Relaxed crystal structures

PdSeO3 (P21/m), relaxed in optB86b-vdW:
{"group": "P2_1/m", "cell": {"a": 3.872, "b": 6.424, "c": 6.095, "beta": 95.38}, "sites": [["Pd", "2a", 0, 0, 0], ["Se", "2e", 0.4461, 0.25, 0.6646], ["O", "2e", 0.2953, 0.25, 0.9439], ["O", "4f", 0.2834, 0.5379, 0.2943]]}

MgSeO4 (Cmcm), relaxed in optB86b-vdW:
{"group": "Cmcm", "cell": {"a": 5.485, "b": 8.206, "c": 6.52}, "sites": [["Mg", "4a", 0, 0, 0], ["Se", "4c", 0, 0.3537, 0.25], ["O", "8f", 0, 0.2468, 0.0363], ["O", "8g", 0.2489, 0.4758, 0.25]]}

SrSeO3 (P21/m), relaxed in optB86b-vdW:
{"group": "P2_1/m", "cell": {"a": 4.457, "b": 5.491, "c": 6.543, "beta": 107.36}, "sites": [["Sr", "2e", 0.1573, 0.25, 0.302], ["Se", "2e", 0.4348, 0.25, 0.8452], ["O", "2e", 0.8367, 0.25, 0.8919], ["O", "4f", 0.3227, 0.0076, 0.6704]]}

Nd2O2Se (P-3m1), relaxed in optB86b-vdW:
{"group": "P-3m1", "cell": {"a": 3.992, "c": 7.028}, "sites": [["Nd", "2d", "1/3", "2/3", 0.2881], ["O", "2d", "1/3", "2/3", 0.626], ["Se", "1a", 0, 0, 0]]}

RbAu(SeO4)2 (C2/m), relaxed in optB86b-vdW:
{"group": "C2/m", "cell": {"a": 10.709, "b": 5.309, "c": 7.367, "beta": 116.18}, "sites": [["Rb", "2a", 0, 0, 0], ["Au", "2d", 0, 0.5, 0.5], ["Se", "4i", 0.2002, 0, 0.6594], ["O", "4i", 0.1759, 0, 0.4244], ["O", "4i", 0.359, 0, 0.8395], ["O", "8j", 0.116, 0.2507, 0.7136]]}

PdSeO4 (C2/c), relaxed in optB86b-vdW:
{"group": "C2/c", "cell": {"a": 8.104, "b": 5.603, "c": 7.955, "beta": 95.98}, "sites": [["Pd", "4c", 0.25, 0.25, 0], ["Se", "4e", 0, 0.0749, 0.25], ["O", "8f", 0.0193, 0.2457, 0.0764], ["O", "8f", 0.177, 0.0876, 0.7791]]}

PbSeO3 (P21/m), relaxed in optB86b-vdW:
{"group": "P2_1/m", "cell": {"a": 4.533, "b": 5.546, "c": 6.594, "beta": 106.56}, "sites": [["Pb", "2e", 0.1417, 0.25, 0.3025], ["Se", "2e", 0.4163, 0.25, 0.8422], ["O", "2e", 0.8077, 0.25, 0.8829], ["O", "4f", 0.3025, 0.0112, 0.6663]]}

BaSeO3 (P21/m), relaxed in optB86b-vdW:
{"group": "P2_1/m", "cell": {"a": 4.692, "b": 5.658, "c": 6.811, "beta": 107}, "sites": [["Ba", "2e", 0.1585, 0.25, 0.2939], ["Se", "2e", 0.4332, 0.25, 0.8414], ["O", "2e", 0.8143, 0.25, 0.8819], ["O", "4f", 0.3223, 0.0136, 0.6764]]}

Bi2O2Se (I4/mmm), relaxed in optB86b-vdW:
{"group": "I4/mmm", "cell": {"a": 3.902, "c": 12.259}, "sites": [["Bi", "4e", 0, 0, 0.3537], ["O", "4d", 0, 0.5, 0.25], ["Se", "2a", 0, 0, 0]]}

Ho2O2Se (P-3m1), relaxed in optB86b-vdW:
{"group": "P-3m1", "cell": {"a": 3.8, "c": 6.756}, "sites": [["Ho", "2d", "1/3", "2/3", 0.2908], ["O", "2d", "1/3", "2/3", 0.6259], ["Se", "1a", 0, 0, 0]]}

La4O4Se3 (Amm2), relaxed in optB86b-vdW:
{"group": "Amm2", "cell": {"a": 8.512, "b": 4.094, "c": 13.142}, "sites": [["La", "2a", 0, 0, 0], ["La", "2b", 0.5, 0, 0.0175], ["La", "4c", 0.2371, 0, 0.6858], ["O", "2a", 0, 0, 0.5869], ["O", "2b", 0.5, 0, 0.6162], ["O", "4c", 0.2439, 0, 0.0903], ["Se", "2a", 0, 0, 0.3106], ["Se", "4c", 0.3505, 0, 0.3592]]}
